Relaxed structures: Fm-3m Pd(110) on I-42d AgInTe2(110)

11 cells of Pd(110) on 2 of AgInTe2(110), with [3-3-2] along [1-10]; the film is strained by +0.5% and −1.8% in the plane and +1.2% along its normal. The learned potential PET-MAD placed the film on the substrate, for up to three pairs of terminations. DFT then relaxed up to 6 Å on each side of the interface, with the rest of the substrate held and the rest of the film rigid, and the same atoms of each slab alone.

The strained slab of Fm-3m Pd(110) alone (Pd99), relaxed in r2SCAN+rVV10:
99
Lattice="5.3875 7.4418 0 -10.2796 7.4418 0 0 0 24" pbc="T T F"
Pd -1.722 3.175 6.527
Pd 2.596 5.205 6.527
Pd -1.187 5.881 6.527
Pd -4.97 6.558 6.527
Pd -8.753 7.234 6.527
Pd 3.131 7.911 6.527
Pd -0.652 8.587 6.527
Pd -4.435 9.264 6.527
Pd -8.218 9.94 6.527
Pd -0.117 11.293 6.527
Pd -3.9 11.97 6.527
Pd -0.098 1.483 7.808
Pd 0.437 4.189 7.808
Pd -3.346 4.866 7.808
Pd -7.13 5.543 7.808
Pd 0.971 6.896 7.808
Pd -2.812 7.572 7.808
Pd -6.595 8.249 7.808
Pd 1.506 9.602 7.808
Pd -2.277 10.278 7.808
Pd -6.06 10.955 7.808
Pd -5.525 13.661 7.808
Pd -1.723 3.174 9.234
Pd 2.595 5.204 9.234
Pd -1.188 5.88 9.234
Pd -4.971 6.557 9.234
Pd -8.754 7.233 9.234
Pd 3.13 7.91 9.234
Pd -0.653 8.586 9.234
Pd -4.436 9.263 9.234
Pd -8.219 9.94 9.234
Pd -0.118 11.293 9.234
Pd -3.901 11.969 9.234
Pd -0.099 1.483 10.61
Pd 0.436 4.189 10.61
Pd -3.347 4.865 10.61
Pd -7.13 5.542 10.61
Pd 0.971 6.895 10.61
Pd -2.812 7.571 10.61
Pd -6.596 8.248 10.61
Pd 1.505 9.601 10.61
Pd -2.278 10.278 10.61
Pd -6.061 10.954 10.61
Pd -5.526 13.66 10.61
Pd -1.723 3.174 12.005
Pd 2.595 5.204 12.005
Pd -1.188 5.88 12.005
Pd -4.971 6.557 12.005
Pd -8.754 7.233 12.005
Pd 3.13 7.91 12.005
Pd -0.653 8.586 12.005
Pd -4.436 9.263 12.005
Pd -8.22 9.939 12.005
Pd -0.119 11.292 12.005
Pd -3.902 11.969 12.005
Pd -0.098 1.483 13.367
Pd 0.437 4.189 13.367
Pd -3.346 4.866 13.367
Pd -7.129 5.542 13.367
Pd 0.972 6.895 13.367
Pd -2.812 7.572 13.367
Pd -6.595 8.248 13.367
Pd 1.506 9.601 13.367
Pd -2.277 10.278 13.367
Pd -6.06 10.954 13.367
Pd -5.525 13.661 13.367
Pd -1.721 3.177 14.756
Pd 2.597 5.207 14.756
Pd -1.187 5.883 14.756
Pd -4.97 6.56 14.756
Pd -8.753 7.236 14.756
Pd 3.131 7.913 14.756
Pd -0.652 8.589 14.756
Pd -4.435 9.266 14.756
Pd -8.218 9.942 14.756
Pd -0.117 11.295 14.756
Pd -3.9 11.972 14.756
Pd -0.096 1.484 16.176
Pd 0.438 4.19 16.176
Pd -3.345 4.866 16.176
Pd -7.128 5.543 16.176
Pd 0.973 6.896 16.176
Pd -2.81 7.572 16.176
Pd -6.593 8.249 16.176
Pd 1.508 9.602 16.176
Pd -2.275 10.279 16.176
Pd -6.058 10.955 16.176
Pd -5.523 13.661 16.176
Pd -1.72 3.173 17.467
Pd 2.598 5.203 17.467
Pd -1.185 5.879 17.467
Pd -4.968 6.556 17.467
Pd -8.751 7.232 17.467
Pd 3.133 7.909 17.467
Pd -0.65 8.585 17.467
Pd -4.433 9.262 17.467
Pd -8.216 9.938 17.467
Pd -0.115 11.292 17.467
Pd -3.898 11.968 17.467
